Relaxed surfaces of Mo3Pt (Pm-3n)

Miller indices refer to the conventional cell with roughly a = 5.0 Å. A slab's termination, or an adsorbate's site, needn't be the most stable one. Unless it was free, the lattice is the bulk crystal's, which may come from another functional.

A (100) slab (24 Mo and 8 Pt atoms), relaxed in RPBE:
32
Lattice="7.1156 0 0 0 7.1156 0 0 0 24.643" pbc="T T F"
Mo 1.779 1.779 7.519
Pt 3.567 3.567 8.512
Pt 7.106 7.106 8.512
Mo 4.445 0.874 8.71
Mo 6.228 2.684 8.71
Mo 0.874 4.445 8.71
Mo 2.684 6.228 8.71
Mo 5.337 5.337 9.695
Mo 1.779 1.779 9.823
Mo 6.229 0.907 11.041
Mo 4.444 2.651 11.041
Mo 2.651 4.444 11.041
Mo 0.907 6.229 11.041
Pt 3.549 0.009 11.135
Pt 0.009 3.549 11.135
Mo 5.337 5.337 12.188
Mo 1.779 1.779 12.455
Pt 3.567 3.567 13.508
Pt 7.106 7.106 13.508
Mo 4.465 0.886 13.602
Mo 6.209 2.671 13.602
Mo 0.886 4.465 13.602
Mo 2.671 6.209 13.602
Mo 5.337 5.337 14.82
Mo 1.779 1.779 14.948
Mo 6.242 0.887 15.933
Mo 4.432 2.671 15.933
Mo 2.671 4.432 15.933
Mo 0.887 6.242 15.933
Pt 3.548 0.01 16.13
Pt 0.01 3.548 16.13
Mo 5.337 5.337 17.124

A (100) slab with N added as an adsorbate (24 Mo, 1 N and 8 Pt atoms), relaxed in RPBE with the first 17 atoms held:
33
Lattice="7.1156 0 0 0 7.1156 0 0 0 24.643" pbc="T T F"
Mo 1.779 1.779 6.269
Pt 3.567 3.567 7.262
Pt 7.106 7.106 7.262
Mo 4.445 0.874 7.46
Mo 6.228 2.684 7.46
Mo 0.874 4.445 7.46
Mo 2.684 6.228 7.46
Mo 5.337 5.337 8.445
Mo 1.779 1.779 8.573
Mo 6.229 0.907 9.791
Mo 4.444 2.651 9.791
Mo 2.651 4.444 9.791
Mo 0.907 6.229 9.791
Pt 3.549 0.009 9.885
Pt 0.009 3.549 9.885
Mo 5.337 5.337 10.938
Mo 1.779 1.779 11.205
Mo 4.491 0.914 12.259
Pt 3.589 3.589 12.283
Mo 0.914 4.491 12.259
Pt 7.095 7.095 12.266
Mo 6.242 2.694 12.407
Mo 2.694 6.242 12.407
Mo 5.35 5.35 13.579
Mo 1.861 1.861 13.717
Mo 6.408 1.023 14.662
Mo 1.023 6.408 14.662
Mo 4.469 2.684 14.753
Mo 2.684 4.469 14.753
Pt 3.732 0.088 14.862
Pt 0.088 3.732 14.862
Mo 5.261 5.261 15.998
N 3.957 3.957 16.28

A (100) slab with N added as an adsorbate (24 Mo, 1 N and 8 Pt atoms), relaxed in RPBE with the first 17 atoms held:
33
Lattice="7.1156 0 0 0 7.1156 0 0 0 24.643" pbc="T T F"
Mo 1.779 1.779 6.269
Pt 3.567 3.567 7.262
Pt 7.106 7.106 7.262
Mo 4.445 0.874 7.46
Mo 6.228 2.684 7.46
Mo 0.874 4.445 7.46
Mo 2.684 6.228 7.46
Mo 5.337 5.337 8.445
Mo 1.779 1.779 8.573
Mo 6.229 0.907 9.791
Mo 4.444 2.651 9.791
Mo 2.651 4.444 9.791
Mo 0.907 6.229 9.791
Pt 3.549 0.009 9.885
Pt 0.009 3.549 9.885
Mo 5.337 5.337 10.938
Mo 1.779 1.779 11.205
Pt 7.094 0.024 12.278
Pt 3.539 3.572 12.267
Mo 0.882 4.472 12.326
Mo 4.471 0.865 12.358
Mo 6.195 2.685 12.352
Mo 2.684 6.207 12.357
Mo 5.347 5.331 13.561
Mo 1.874 1.758 13.698
Mo 4.476 2.698 14.629
Mo 0.934 6.137 14.576
Mo 6.284 0.837 14.836
Pt 0.076 3.486 14.838
Mo 2.785 4.395 14.763
Pt 3.538 7.078 14.939
Mo 5.508 5.296 15.967
N 5.261 0.052 16.259

A (100) slab with O added as an adsorbate (24 Mo, 1 O and 8 Pt atoms), relaxed in RPBE with the first 17 atoms held:
33
Lattice="7.1156 0 0 0 7.1156 0 0 0 24.643" pbc="T T F"
Mo 1.779 1.779 6.269
Pt 3.567 3.567 7.262
Pt 7.106 7.106 7.262
Mo 4.445 0.874 7.46
Mo 6.228 2.684 7.46
Mo 0.874 4.445 7.46
Mo 2.684 6.228 7.46
Mo 5.337 5.337 8.445
Mo 1.779 1.779 8.573
Mo 6.229 0.907 9.791
Mo 4.444 2.651 9.791
Mo 2.651 4.444 9.791
Mo 0.907 6.229 9.791
Pt 3.549 0.009 9.885
Pt 0.009 3.549 9.885
Mo 5.337 5.337 10.938
Mo 1.779 1.779 11.205
Mo 4.495 0.903 12.259
Pt 3.581 3.581 12.304
Mo 0.903 4.495 12.259
Pt 7.114 7.114 12.272
Mo 6.226 2.695 12.409
Mo 2.695 6.226 12.409
Mo 5.356 5.356 13.579
Mo 1.843 1.843 13.709
Mo 6.372 1.001 14.678
Mo 4.46 2.667 14.739
Mo 2.667 4.46 14.739
Mo 1.001 6.372 14.678
Pt 3.696 0.078 14.865
Pt 0.078 3.696 14.865
Mo 5.259 5.259 15.916
O 3.903 3.903 16.338

A (211) slab (30 Mo and 10 Pt atoms), relaxed in RPBE:
40
Lattice="7.1156 0 0 0 8.7148 0 0 0 23.8234" pbc="T T F"
Mo 2.439 3.607 7.642
Mo 4.676 7.964 7.642
Pt 7.026 2.776 7.804
Pt 0.09 7.133 7.804
Mo 1.749 0.462 7.945
Mo 5.367 4.82 7.945
Mo 4.289 2.25 8.358
Mo 2.827 6.607 8.358
Mo 6.191 0.74 9.307
Mo 0.925 5.098 9.307
Mo 1.788 2.191 9.797
Mo 5.327 6.549 9.797
Pt 3.539 0.048 9.934
Pt 3.577 4.405 9.934
Mo 6.246 3.667 10.35
Mo 0.87 8.024 10.35
Mo 4.449 2.179 11.369
Mo 2.666 6.536 11.369
Pt 0 1.452 11.912
Mo 1.754 3.631 11.912
Pt 0 5.81 11.912
Mo 5.362 7.989 11.912
Mo 2.666 0.726 12.455
Mo 4.449 5.083 12.455
Mo 6.246 3.595 13.473
Mo 0.87 7.953 13.473
Pt 3.577 2.857 13.89
Pt 3.539 7.214 13.89
Mo 5.327 0.714 14.026
Mo 1.788 5.071 14.026
Mo 0.925 2.165 14.516
Mo 6.191 6.522 14.516
Mo 2.827 0.655 15.465
Mo 4.289 5.013 15.465
Mo 5.367 2.442 15.878
Mo 1.749 6.8 15.878
Pt 0.09 0.129 16.019
Pt 7.026 4.486 16.019
Mo 2.439 3.655 16.181
Mo 4.676 8.013 16.181

A (211) slab with N added as an adsorbate (30 Mo, 1 N and 10 Pt atoms), relaxed in RPBE with the first 22 atoms held:
41
Lattice="7.1156 0 0 0 8.7148 0 0 0 23.8234" pbc="T T F"
Mo 2.439 3.607 6.392
Mo 4.676 7.964 6.392
Pt 7.026 2.776 6.554
Pt 0.09 7.133 6.554
Mo 1.749 0.462 6.695
Mo 5.367 4.82 6.695
Mo 4.289 2.25 7.108
Mo 2.827 6.607 7.108
Mo 6.191 0.74 8.057
Mo 0.925 5.098 8.057
Mo 1.788 2.191 8.547
Mo 5.327 6.549 8.547
Pt 3.539 0.048 8.684
Pt 3.577 4.405 8.684
Mo 6.246 3.667 9.1
Mo 0.87 8.024 9.1
Mo 4.449 2.179 10.119
Mo 2.666 6.536 10.119
Pt 0 1.452 10.662
Mo 1.754 3.631 10.662
Pt 0 5.81 10.662
Mo 5.362 7.989 10.662
Mo 2.679 0.698 11.213
Mo 4.448 5.085 11.196
Mo 6.224 3.611 12.211
Mo 0.852 7.97 12.187
Pt 3.557 2.902 12.637
Pt 3.53 7.192 12.671
Mo 5.333 0.734 12.778
Mo 1.77 5.057 12.825
Mo 6.185 6.505 13.225
Mo 0.888 2.135 13.278
Mo 2.836 0.684 14.171
Mo 4.291 5.004 14.32
Mo 5.345 2.349 14.642
Pt 0.105 0 14.772
Pt 7.001 4.434 14.773
Mo 1.863 6.74 14.79
Mo 2.349 3.446 14.947
Mo 4.658 7.875 15.046
N 3.551 6.319 15.657

A (211) slab with O added as an adsorbate (30 Mo, 1 O and 10 Pt atoms), relaxed in RPBE with the first 22 atoms held:
41
Lattice="7.1156 0 0 0 8.7148 0 0 0 23.8234" pbc="T T F"
Mo 2.439 3.607 6.392
Mo 4.676 7.964 6.392
Pt 7.026 2.776 6.554
Pt 0.09 7.133 6.554
Mo 1.749 0.462 6.695
Mo 5.367 4.82 6.695
Mo 4.289 2.25 7.108
Mo 2.827 6.607 7.108
Mo 6.191 0.74 8.057
Mo 0.925 5.098 8.057
Mo 1.788 2.191 8.547
Mo 5.327 6.549 8.547
Pt 3.539 0.048 8.684
Pt 3.577 4.405 8.684
Mo 6.246 3.667 9.1
Mo 0.87 8.024 9.1
Mo 4.449 2.179 10.119
Mo 2.666 6.536 10.119
Pt 0 1.452 10.662
Mo 1.754 3.631 10.662
Pt 0 5.81 10.662
Mo 5.362 7.989 10.662
Mo 2.682 0.691 11.208
Mo 4.452 5.077 11.193
Mo 6.221 3.61 12.232
Mo 0.869 7.956 12.204
Pt 3.545 2.899 12.625
Pt 3.54 7.17 12.665
Mo 5.328 0.732 12.768
Mo 1.76 5.053 12.829
Mo 6.18 6.508 13.228
Mo 0.891 2.126 13.279
Mo 2.867 0.682 14.16
Mo 4.284 4.968 14.31
Mo 5.329 2.417 14.624
Mo 1.82 6.78 14.724
Pt 0.072 0.013 14.768
Pt 7.011 4.467 14.791
Mo 2.336 3.437 14.943
Mo 4.656 7.878 15.025
O 3.541 6.313 15.731

A (211) slab with O added as an adsorbate (30 Mo, 1 O and 10 Pt atoms), relaxed in RPBE with the first 22 atoms held:
41
Lattice="7.1156 0 0 0 8.7148 0 0 0 23.8234" pbc="T T F"
Mo 2.439 3.607 6.392
Mo 4.676 7.964 6.392
Pt 7.026 2.776 6.554
Pt 0.09 7.133 6.554
Mo 1.749 0.462 6.695
Mo 5.367 4.82 6.695
Mo 4.289 2.25 7.108
Mo 2.827 6.607 7.108
Mo 6.191 0.74 8.057
Mo 0.925 5.098 8.057
Mo 1.788 2.191 8.547
Mo 5.327 6.549 8.547
Pt 3.539 0.048 8.684
Pt 3.577 4.405 8.684
Mo 6.246 3.667 9.1
Mo 0.87 8.024 9.1
Mo 4.449 2.179 10.119
Mo 2.666 6.536 10.119
Pt 0 1.452 10.662
Mo 1.754 3.631 10.662
Pt 0 5.81 10.662
Mo 5.362 7.989 10.662
Mo 2.66 0.739 11.193
Mo 4.468 5.113 11.206
Mo 0.864 7.977 12.142
Mo 6.23 3.599 12.203
Pt 3.544 2.875 12.608
Pt 3.517 7.257 12.67
Mo 5.344 0.746 12.79
Mo 1.799 5.109 12.783
Mo 0.928 2.188 13.342
Mo 6.258 6.537 13.26
Mo 4.387 5.042 14.091
Mo 2.819 0.71 14.209
Mo 5.239 2.33 14.68
Pt 6.966 4.376 14.714
Pt 0.253 8.689 14.72
Mo 1.951 6.591 14.876
Mo 4.765 8.072 14.911
Mo 2.551 3.682 15.027
O 2.134 5.252 16.197

A (210) slab (48 Mo and 16 Pt atoms), relaxed in RPBE:
64
Lattice="5.0315 0 0 0 22.5015 0 0 0 23.5806" pbc="T T F"
Pt 0 22.381 7.395
Mo 0 4.485 8.075
Mo 0 15.78 8.134
Pt 2.516 3.347 8.253
Pt 2.516 14.595 8.319
Mo 2.516 0.494 8.462
Mo 2.516 6.16 8.478
Mo 2.516 17.446 8.489
Mo 2.516 11.792 8.572
Mo 1.308 20.338 8.651
Mo 3.724 20.338 8.651
Mo 1.297 9.101 8.752
Mo 3.734 9.101 8.752
Mo 0 2.194 8.895
Mo 0 13.489 9.021
Pt 0 6.852 9.303
Pt 0 18.148 9.336
Mo 0 11.243 10.072
Mo 0 0 10.195
Mo 1.255 4.451 10.497
Mo 3.777 4.451 10.497
Mo 2.516 1.728 10.552
Mo 2.516 7.348 10.573
Mo 2.516 12.998 10.646
Mo 1.24 15.719 10.566
Mo 3.792 15.719 10.566
Mo 2.516 18.552 10.598
Pt 2.516 21.427 10.81
Pt 2.516 10.227 10.877
Mo 0 9.08 11.437
Mo 0 20.323 11.405
Pt 0 2.272 11.746
Pt 0 13.479 11.835
Mo 0 6.671 12.144
Mo 0 17.93 12.175
Pt 2.516 5.524 12.704
Pt 2.516 16.826 12.771
Mo 2.516 2.753 12.934
Mo 1.24 0.032 13.015
Mo 3.792 0.032 13.015
Mo 2.516 8.403 13.008
Mo 2.516 14.023 13.029
Mo 2.516 19.7 12.982
Mo 1.255 11.3 13.084
Mo 3.777 11.3 13.084
Mo 0 15.751 13.385
Mo 0 4.508 13.508
Pt 0 20.104 14.245
Pt 0 8.899 14.277
Mo 0 2.262 14.559
Mo 0 13.557 14.686
Mo 1.297 6.65 14.828
Mo 3.734 6.65 14.828
Mo 1.308 17.914 14.93
Mo 3.724 17.914 14.93
Mo 2.516 3.959 15.009
Mo 2.516 9.591 15.102
Mo 2.516 15.257 15.119
Mo 2.516 20.806 15.092
Pt 2.516 1.156 15.262
Pt 2.516 12.404 15.328
Mo 0 22.472 15.446
Mo 0 11.266 15.506
Pt 0 15.872 16.185

A (210) slab with N added as an adsorbate (96 Mo, 1 N and 32 Pt atoms), relaxed in RPBE with the first 66 atoms held:
129
Lattice="10.063 0 0 0 22.5015 0 0 0 23.5806" pbc="T T F"
Pt 0 22.381 6.145
Pt 5.031 22.381 6.145
Mo 0 4.485 6.825
Mo 5.031 4.485 6.825
Mo 0 15.78 6.884
Mo 5.031 15.78 6.884
Pt 2.516 3.347 7.003
Pt 7.547 3.347 7.003
Pt 2.516 14.595 7.069
Pt 7.547 14.595 7.069
Mo 2.516 0.494 7.212
Mo 7.547 0.494 7.212
Mo 2.516 6.16 7.228
Mo 7.547 6.16 7.228
Mo 2.516 17.446 7.239
Mo 7.547 17.446 7.239
Mo 2.516 11.792 7.322
Mo 7.547 11.792 7.322
Mo 1.308 20.338 7.401
Mo 3.724 20.338 7.401
Mo 6.339 20.338 7.401
Mo 8.755 20.338 7.401
Mo 1.297 9.101 7.502
Mo 3.734 9.101 7.502
Mo 6.329 9.101 7.502
Mo 8.766 9.101 7.502
Mo 0 2.194 7.645
Mo 5.031 2.194 7.645
Mo 0 13.489 7.771
Mo 5.031 13.489 7.771
Pt 0 6.852 8.053
Pt 5.031 6.852 8.053
Pt 0 18.148 8.086
Pt 5.031 18.148 8.086
Mo 0 11.243 8.822
Mo 5.031 11.243 8.822
Mo 0 0 8.945
Mo 5.031 0 8.945
Mo 1.255 4.451 9.247
Mo 3.777 4.451 9.247
Mo 6.286 4.451 9.247
Mo 8.808 4.451 9.247
Mo 2.516 1.728 9.302
Mo 7.547 1.728 9.302
Mo 2.516 7.348 9.323
Mo 7.547 7.348 9.323
Mo 1.24 15.719 9.316
Mo 3.792 15.719 9.316
Mo 6.271 15.719 9.316
Mo 8.823 15.719 9.316
Mo 2.516 18.552 9.348
Mo 7.547 18.552 9.348
Mo 2.516 12.998 9.396
Mo 7.547 12.998 9.396
Pt 2.516 10.227 9.627
Pt 7.547 10.227 9.627
Pt 2.516 21.427 9.56
Pt 7.547 21.427 9.56
Mo 0 9.08 10.187
Mo 5.031 9.08 10.187
Mo 0 20.323 10.155
Mo 5.031 20.323 10.155
Pt 0 2.272 10.496
Pt 5.031 2.272 10.496
Pt 0 13.479 10.585
Pt 5.031 13.479 10.585
Mo 5.035 6.669 10.874
Mo 10.06 6.669 10.874
Mo 0.003 17.927 10.922
Mo 5.029 17.927 10.922
Pt 2.516 5.529 11.478
Pt 7.547 5.539 11.457
Pt 2.516 16.829 11.518
Pt 7.547 16.837 11.518
Mo 2.516 2.768 11.67
Mo 7.547 2.752 11.675
Mo 7.547 8.412 11.749
Mo 2.516 19.698 11.734
Mo 7.547 19.704 11.73
Mo 1.239 0.036 11.771
Mo 3.793 0.036 11.771
Mo 6.275 0.03 11.756
Mo 8.82 0.03 11.756
Mo 2.516 8.38 11.765
Mo 1.256 11.285 11.79
Mo 3.775 11.285 11.79
Mo 2.516 14.036 11.766
Mo 7.547 14.036 11.779
Mo 6.262 11.302 11.872
Mo 8.832 11.302 11.872
Mo 5.043 15.755 12.14
Mo 10.051 15.755 12.14
Mo 5.051 4.511 12.239
Mo 10.044 4.511 12.239
Pt 0.014 8.901 13.025
Pt 5.018 8.901 13.025
Pt 0.004 20.101 12.991
Pt 5.028 20.101 12.991
Mo 0.003 2.258 13.3
Mo 5.029 2.258 13.3
Mo 0.08 13.54 13.438
Mo 4.951 13.54 13.438
Mo 1.206 6.578 13.601
Mo 3.826 6.578 13.601
Mo 6.356 6.686 13.602
Mo 8.738 6.686 13.602
Mo 7.547 3.977 13.75
Mo 1.31 17.904 13.683
Mo 3.722 17.904 13.683
Mo 6.338 17.922 13.673
Mo 8.756 17.922 13.673
Mo 2.516 9.694 13.768
Mo 7.547 20.837 13.817
Mo 2.516 3.896 13.877
Mo 7.547 9.544 13.892
Mo 2.516 15.264 13.86
Mo 7.547 15.252 13.868
Mo 2.516 20.782 13.856
Pt 2.516 1.162 14.014
Pt 7.547 1.174 13.996
Pt 2.516 12.361 14.034
Pt 7.547 12.465 14.108
Mo 0.039 22.471 14.194
Mo 4.993 22.471 14.194
Mo 5.226 11.257 14.273
Mo 9.868 11.257 14.273
N 2.516 5.671 14.785
Pt 5.051 15.861 14.927
Pt 10.044 15.861 14.927

A (210) slab with N added as an adsorbate (96 Mo, 1 N and 32 Pt atoms), relaxed in RPBE with the first 66 atoms held:
129
Lattice="10.063 0 0 0 22.5015 0 0 0 23.5806" pbc="T T F"
Pt 0 22.381 6.145
Pt 5.031 22.381 6.145
Mo 0 4.485 6.825
Mo 5.031 4.485 6.825
Mo 0 15.78 6.884
Mo 5.031 15.78 6.884
Pt 2.516 3.347 7.003
Pt 7.547 3.347 7.003
Pt 2.516 14.595 7.069
Pt 7.547 14.595 7.069
Mo 2.516 0.494 7.212
Mo 7.547 0.494 7.212
Mo 2.516 6.16 7.228
Mo 7.547 6.16 7.228
Mo 2.516 17.446 7.239
Mo 7.547 17.446 7.239
Mo 2.516 11.792 7.322
Mo 7.547 11.792 7.322
Mo 1.308 20.338 7.401
Mo 3.724 20.338 7.401
Mo 6.339 20.338 7.401
Mo 8.755 20.338 7.401
Mo 1.297 9.101 7.502
Mo 3.734 9.101 7.502
Mo 6.329 9.101 7.502
Mo 8.766 9.101 7.502
Mo 0 2.194 7.645
Mo 5.031 2.194 7.645
Mo 0 13.489 7.771
Mo 5.031 13.489 7.771
Pt 0 6.852 8.053
Pt 5.031 6.852 8.053
Pt 0 18.148 8.086
Pt 5.031 18.148 8.086
Mo 0 11.243 8.822
Mo 5.031 11.243 8.822
Mo 0 0 8.945
Mo 5.031 0 8.945
Mo 1.255 4.451 9.247
Mo 3.777 4.451 9.247
Mo 6.286 4.451 9.247
Mo 8.808 4.451 9.247
Mo 2.516 1.728 9.302
Mo 7.547 1.728 9.302
Mo 2.516 7.348 9.323
Mo 7.547 7.348 9.323
Mo 1.24 15.719 9.316
Mo 3.792 15.719 9.316
Mo 6.271 15.719 9.316
Mo 8.823 15.719 9.316
Mo 2.516 18.552 9.348
Mo 7.547 18.552 9.348
Mo 2.516 12.998 9.396
Mo 7.547 12.998 9.396
Pt 2.516 10.227 9.627
Pt 7.547 10.227 9.627
Pt 2.516 21.427 9.56
Pt 7.547 21.427 9.56
Mo 0 9.08 10.187
Mo 5.031 9.08 10.187
Mo 0 20.323 10.155
Mo 5.031 20.323 10.155
Pt 0 2.272 10.496
Pt 5.031 2.272 10.496
Pt 0 13.479 10.585
Pt 5.031 13.479 10.585
Mo 0.006 6.666 10.87
Mo 5.028 6.668 10.87
Mo 0.004 17.925 10.929
Mo 5.039 17.929 10.927
Pt 2.521 5.518 11.454
Pt 7.552 5.564 11.503
Pt 2.52 16.82 11.542
Pt 7.553 16.805 11.539
Mo 2.535 2.764 11.677
Mo 7.571 2.799 11.681
Mo 2.496 8.381 11.749
Mo 2.559 19.701 11.734
Mo 7.594 19.693 11.733
Mo 3.82 22.488 11.728
Mo 8.851 22.491 11.725
Mo 1.262 0.079 11.803
Mo 6.294 0.086 11.799
Mo 7.521 8.414 11.799
Mo 1.251 11.25 11.806
Mo 6.261 11.261 11.822
Mo 3.762 11.362 11.816
Mo 2.489 14.036 11.777
Mo 7.527 14.009 11.801
Mo 8.798 11.338 11.861
Mo 5.029 15.735 12.113
Mo 10.061 15.732 12.126
Mo 0.007 4.514 12.279
Mo 5.035 4.516 12.277
Pt 10.038 8.93 12.971
Pt 4.972 8.959 12.976
Pt 0.048 20.124 12.988
Pt 5.085 20.123 12.986
Mo 0.063 2.256 13.3
Mo 5.083 2.251 13.296
Mo 10.032 13.529 13.44
Mo 5.053 13.554 13.432
Mo 1.295 6.669 13.564
Mo 3.697 6.667 13.587
Mo 6.264 6.731 13.629
Mo 6.376 17.943 13.637
Mo 1.339 17.954 13.633
Mo 8.776 6.697 13.669
Mo 3.747 17.936 13.724
Mo 8.777 17.923 13.726
Mo 2.503 3.961 13.764
Mo 7.504 3.967 13.754
Mo 2.435 9.704 13.795
Mo 2.577 20.825 13.839
Mo 7.61 20.833 13.834
Mo 2.803 15.291 13.89
Mo 7.813 15.258 13.886
Pt 2.622 1.177 14.007
Pt 7.653 1.19 13.995
Mo 7.516 9.379 14.083
Pt 7.484 12.337 14.1
Pt 2.467 12.473 14.057
Mo 0.163 22.479 14.214
Mo 5.198 22.478 14.215
Mo 9.907 11.235 14.277
Mo 4.976 11.267 14.254
Pt 0.261 15.865 14.887
Pt 5.274 15.883 14.9
N 7.541 7.657 14.951

A (210) slab with O added as an adsorbate (96 Mo, 1 O and 32 Pt atoms), relaxed in RPBE with the first 66 atoms held:
129
Lattice="10.063 0 0 0 22.5015 0 0 0 23.5806" pbc="T T F"
Pt 0 22.381 6.145
Pt 5.031 22.381 6.145
Mo 0 4.485 6.825
Mo 5.031 4.485 6.825
Mo 0 15.78 6.884
Mo 5.031 15.78 6.884
Pt 2.516 3.347 7.003
Pt 7.547 3.347 7.003
Pt 2.516 14.595 7.069
Pt 7.547 14.595 7.069
Mo 2.516 0.494 7.212
Mo 7.547 0.494 7.212
Mo 2.516 6.16 7.228
Mo 7.547 6.16 7.228
Mo 2.516 17.446 7.239
Mo 7.547 17.446 7.239
Mo 2.516 11.792 7.322
Mo 7.547 11.792 7.322
Mo 1.308 20.338 7.401
Mo 3.724 20.338 7.401
Mo 6.339 20.338 7.401
Mo 8.755 20.338 7.401
Mo 1.297 9.101 7.502
Mo 3.734 9.101 7.502
Mo 6.329 9.101 7.502
Mo 8.766 9.101 7.502
Mo 0 2.194 7.645
Mo 5.031 2.194 7.645
Mo 0 13.489 7.771
Mo 5.031 13.489 7.771
Pt 0 6.852 8.053
Pt 5.031 6.852 8.053
Pt 0 18.148 8.086
Pt 5.031 18.148 8.086
Mo 0 11.243 8.822
Mo 5.031 11.243 8.822
Mo 0 0 8.945
Mo 5.031 0 8.945
Mo 1.255 4.451 9.247
Mo 3.777 4.451 9.247
Mo 6.286 4.451 9.247
Mo 8.808 4.451 9.247
Mo 2.516 1.728 9.302
Mo 7.547 1.728 9.302
Mo 2.516 7.348 9.323
Mo 7.547 7.348 9.323
Mo 1.24 15.719 9.316
Mo 3.792 15.719 9.316
Mo 6.271 15.719 9.316
Mo 8.823 15.719 9.316
Mo 2.516 18.552 9.348
Mo 7.547 18.552 9.348
Mo 2.516 12.998 9.396
Mo 7.547 12.998 9.396
Pt 2.516 10.227 9.627
Pt 7.547 10.227 9.627
Pt 2.516 21.427 9.56
Pt 7.547 21.427 9.56
Mo 0 9.08 10.187
Mo 5.031 9.08 10.187
Mo 0 20.323 10.155
Mo 5.031 20.323 10.155
Pt 0 2.272 10.496
Pt 5.031 2.272 10.496
Pt 0 13.479 10.585
Pt 5.031 13.479 10.585
Mo -0.001 6.669 10.871
Mo 5.032 6.669 10.871
Mo 0.003 17.926 10.922
Mo 5.028 17.926 10.922
Pt 2.516 5.513 11.481
Pt 7.547 5.541 11.457
Pt 2.516 16.83 11.519
Pt 7.547 16.837 11.517
Mo 2.516 2.769 11.68
Mo 7.547 2.757 11.675
Mo 2.515 19.699 11.733
Mo 7.547 19.704 11.729
Mo 1.237 0.035 11.774
Mo 3.794 0.035 11.773
Mo 6.274 0.031 11.754
Mo 8.821 0.03 11.753
Mo 2.516 8.36 11.767
Mo 7.547 8.417 11.751
Mo 1.257 11.28 11.793
Mo 3.774 11.281 11.793
Mo 2.516 14.037 11.763
Mo 7.547 14.033 11.781
Mo 6.263 11.304 11.873
Mo 8.831 11.304 11.874
Mo 5.044 15.756 12.139
Mo 10.05 15.756 12.139
Mo 5.055 4.516 12.245
Mo 10.039 4.516 12.245
Pt 0.016 8.902 13.026
Pt 5.014 8.902 13.026
Pt 0.004 20.101 12.991
Pt 5.028 20.101 12.991
Mo 0.01 2.258 13.3
Mo 5.021 2.258 13.299
Mo 0.076 13.537 13.438
Mo 4.954 13.537 13.438
Mo 1.216 6.6 13.591
Mo 3.816 6.6 13.591
Mo 6.334 6.684 13.59
Mo 8.761 6.683 13.59
Mo 7.546 3.979 13.749
Mo 1.311 17.904 13.686
Mo 3.722 17.905 13.682
Mo 6.338 17.92 13.675
Mo 8.757 17.92 13.672
Mo 2.515 9.71 13.766
Mo 7.548 20.843 13.813
Mo 2.516 3.882 13.871
Mo 7.547 9.531 13.897
Mo 2.509 15.267 13.858
Mo 7.54 15.254 13.867
Mo 2.516 20.787 13.856
Pt 2.516 1.175 14.018
Pt 7.547 1.176 13.991
Pt 2.515 12.373 14.034
Pt 7.547 12.459 14.117
Mo 0.044 22.471 14.194
Mo 4.988 22.47 14.194
Mo 5.227 11.254 14.275
Mo 9.865 11.254 14.275
O 2.516 5.686 14.866
Pt 5.043 15.861 14.925
Pt 10.039 15.861 14.925
